Relaxed structures from a DFT study of a single Al adatom at an A step (with a square microfacet) of Al(111)

They can include metastable forms and reference structures, such as a clean host or a free molecule. Learned potentials proposed many of the starting structures, and made any amorphous part.

A clean slab (Al80), relaxed in r2SCAN+rVV10 with the first 40 atoms held:
80
Lattice="11.284 0 0 0 11.6313 0 0 0 24.7" pbc="T T F"
Al 0 1.368 2
Al 2.821 1.368 2
Al 5.642 1.368 2
Al 8.463 1.368 2
Al 1.411 10.605 2.484
Al 4.231 10.605 2.484
Al 7.053 10.605 2.484
Al 9.874 10.605 2.484
Al 0 8.21 2.968
Al 2.821 8.21 2.968
Al 5.642 8.21 2.968
Al 8.463 8.21 2.968
Al 1.411 5.816 3.451
Al 4.231 5.816 3.451
Al 7.053 5.816 3.451
Al 9.874 5.816 3.451
Al 0 3.421 3.935
Al 2.821 3.421 3.935
Al 5.642 3.421 3.935
Al 8.463 3.421 3.935
Al 1.411 1.026 4.419
Al 4.231 1.026 4.419
Al 7.053 1.026 4.419
Al 9.874 1.026 4.419
Al 0 10.263 4.903
Al 2.821 10.263 4.903
Al 5.642 10.263 4.903
Al 8.463 10.263 4.903
Al 1.411 7.868 5.387
Al 4.231 7.868 5.387
Al 7.053 7.868 5.387
Al 9.874 7.868 5.387
Al 0 5.473 5.87
Al 2.821 5.473 5.87
Al 5.642 5.473 5.87
Al 8.463 5.473 5.87
Al 1.411 3.079 6.354
Al 4.231 3.079 6.354
Al 7.053 3.079 6.354
Al 9.874 3.079 6.354
Al 0 0.685 6.881
Al 2.821 0.685 6.881
Al 5.642 0.685 6.881
Al 8.463 0.685 6.881
Al 1.411 9.937 7.32
Al 4.231 9.937 7.32
Al 7.053 9.937 7.32
Al 9.874 9.937 7.32
Al 0 7.534 7.793
Al 2.821 7.534 7.793
Al 5.642 7.534 7.793
Al 8.463 7.534 7.793
Al 1.411 5.133 8.262
Al 4.231 5.133 8.262
Al 7.053 5.133 8.262
Al 9.874 5.133 8.262
Al 0 2.746 8.757
Al 2.821 2.746 8.757
Al 5.642 2.746 8.757
Al 8.463 2.746 8.757
Al 1.411 0.326 9.404
Al 4.231 0.326 9.404
Al 7.053 0.326 9.404
Al 9.874 0.326 9.404
Al 0 9.565 9.774
Al 2.821 9.565 9.774
Al 5.642 9.565 9.774
Al 8.463 9.565 9.774
Al 1.411 7.201 10.231
Al 4.231 7.201 10.231
Al 7.053 7.201 10.231
Al 9.874 7.201 10.231
Al 0 4.816 10.684
Al 2.821 4.816 10.684
Al 5.642 4.816 10.684
Al 8.463 4.816 10.684
Al 1.411 2.478 11.186
Al 4.231 2.478 11.186
Al 7.053 2.478 11.186
Al 9.874 2.478 11.186

A clean slab (Al80), relaxed in PBEsol with the first 40 atoms held:
80
Lattice="11.3542 0 0 0 11.7036 0 0 0 24.8536" pbc="T T F"
Al 0 1.377 2.012
Al 2.839 1.377 2.012
Al 5.677 1.377 2.012
Al 8.516 1.377 2.012
Al 1.419 10.671 2.499
Al 4.258 10.671 2.499
Al 7.096 10.671 2.499
Al 9.935 10.671 2.499
Al 0 8.261 2.986
Al 2.839 8.261 2.986
Al 5.677 8.261 2.986
Al 8.516 8.261 2.986
Al 1.419 5.852 3.473
Al 4.258 5.852 3.473
Al 7.096 5.852 3.473
Al 9.935 5.852 3.473
Al 0 3.442 3.96
Al 2.839 3.442 3.96
Al 5.677 3.442 3.96
Al 8.516 3.442 3.96
Al 1.419 1.033 4.447
Al 4.258 1.033 4.447
Al 7.096 1.033 4.447
Al 9.935 1.033 4.447
Al 0 10.327 4.933
Al 2.839 10.327 4.933
Al 5.677 10.327 4.933
Al 8.516 10.327 4.933
Al 1.419 7.917 5.42
Al 4.258 7.917 5.42
Al 7.096 7.917 5.42
Al 9.935 7.917 5.42
Al 0 5.508 5.907
Al 2.839 5.508 5.907
Al 5.677 5.508 5.907
Al 8.516 5.508 5.907
Al 1.419 3.098 6.394
Al 4.258 3.098 6.394
Al 7.096 3.098 6.394
Al 9.935 3.098 6.394
Al 0 0.681 6.919
Al 2.839 0.681 6.919
Al 5.677 0.681 6.919
Al 8.516 0.681 6.919
Al 1.419 9.994 7.362
Al 4.258 9.994 7.362
Al 7.096 9.994 7.362
Al 9.935 9.994 7.362
Al 0 7.57 7.831
Al 2.839 7.57 7.831
Al 5.677 7.57 7.831
Al 8.516 7.57 7.831
Al 1.419 5.152 8.307
Al 4.258 5.152 8.307
Al 7.096 5.152 8.307
Al 9.935 5.152 8.307
Al 0 2.744 8.797
Al 2.839 2.744 8.797
Al 5.677 2.744 8.797
Al 8.516 2.744 8.797
Al 1.419 0.306 9.469
Al 4.258 0.306 9.469
Al 7.096 0.306 9.469
Al 9.935 0.306 9.469
Al 0 9.604 9.82
Al 2.839 9.604 9.82
Al 5.677 9.604 9.82
Al 8.516 9.604 9.82
Al 1.419 7.22 10.277
Al 4.258 7.22 10.277
Al 7.096 7.22 10.277
Al 9.935 7.22 10.277
Al 0 4.821 10.735
Al 2.839 4.821 10.735
Al 5.677 4.821 10.735
Al 8.516 4.821 10.735
Al 1.419 2.463 11.233
Al 4.258 2.463 11.233
Al 7.096 2.463 11.233
Al 9.935 2.463 11.233

A clean slab (Al80), relaxed in RPBE with the first 40 atoms held:
80
Lattice="11.4993 0 0 0 11.8532 0 0 0 25.1713" pbc="T T F"
Al 0 1.395 2.038
Al 2.875 1.395 2.038
Al 5.75 1.395 2.038
Al 8.625 1.395 2.038
Al 1.437 10.807 2.531
Al 4.312 10.807 2.531
Al 7.187 10.807 2.531
Al 10.062 10.807 2.531
Al 0 8.367 3.024
Al 2.875 8.367 3.024
Al 5.75 8.367 3.024
Al 8.625 8.367 3.024
Al 1.437 5.927 3.517
Al 4.312 5.927 3.517
Al 7.187 5.927 3.517
Al 10.062 5.927 3.517
Al 0 3.486 4.01
Al 2.875 3.486 4.01
Al 5.75 3.486 4.01
Al 8.625 3.486 4.01
Al 1.437 1.046 4.503
Al 4.312 1.046 4.503
Al 7.187 1.046 4.503
Al 10.062 1.046 4.503
Al 0 10.459 4.996
Al 2.875 10.459 4.996
Al 5.75 10.459 4.996
Al 8.625 10.459 4.996
Al 1.437 8.018 5.489
Al 4.312 8.018 5.489
Al 7.187 8.018 5.489
Al 10.062 8.018 5.489
Al 0 5.578 5.982
Al 2.875 5.578 5.982
Al 5.75 5.578 5.982
Al 8.625 5.578 5.982
Al 1.437 3.138 6.475
Al 4.312 3.138 6.475
Al 7.187 3.138 6.475
Al 10.062 3.138 6.475
Al 0 0.689 7.006
Al 2.875 0.689 7.006
Al 5.75 0.689 7.006
Al 8.625 0.689 7.006
Al 1.437 10.121 7.45
Al 4.312 10.121 7.45
Al 7.187 10.121 7.45
Al 10.062 10.121 7.45
Al 0 7.661 7.922
Al 2.875 7.661 7.922
Al 5.75 7.661 7.922
Al 8.625 7.661 7.922
Al 1.437 5.209 8.408
Al 4.312 5.209 8.408
Al 7.187 5.209 8.408
Al 10.062 5.209 8.408
Al 0 2.768 8.909
Al 2.875 2.768 8.909
Al 5.75 2.768 8.909
Al 8.625 2.768 8.909
Al 1.437 0.301 9.59
Al 4.312 0.301 9.59
Al 7.187 0.301 9.59
Al 10.062 0.301 9.59
Al 0 9.717 9.93
Al 2.875 9.717 9.93
Al 5.75 9.717 9.93
Al 8.625 9.717 9.93
Al 1.437 7.302 10.397
Al 4.312 7.302 10.397
Al 7.187 7.302 10.397
Al 10.062 7.302 10.397
Al 0 4.874 10.864
Al 2.875 4.874 10.864
Al 5.75 4.874 10.864
Al 8.625 4.874 10.864
Al 1.437 2.485 11.383
Al 4.312 2.485 11.383
Al 7.187 2.485 11.383
Al 10.062 2.485 11.383
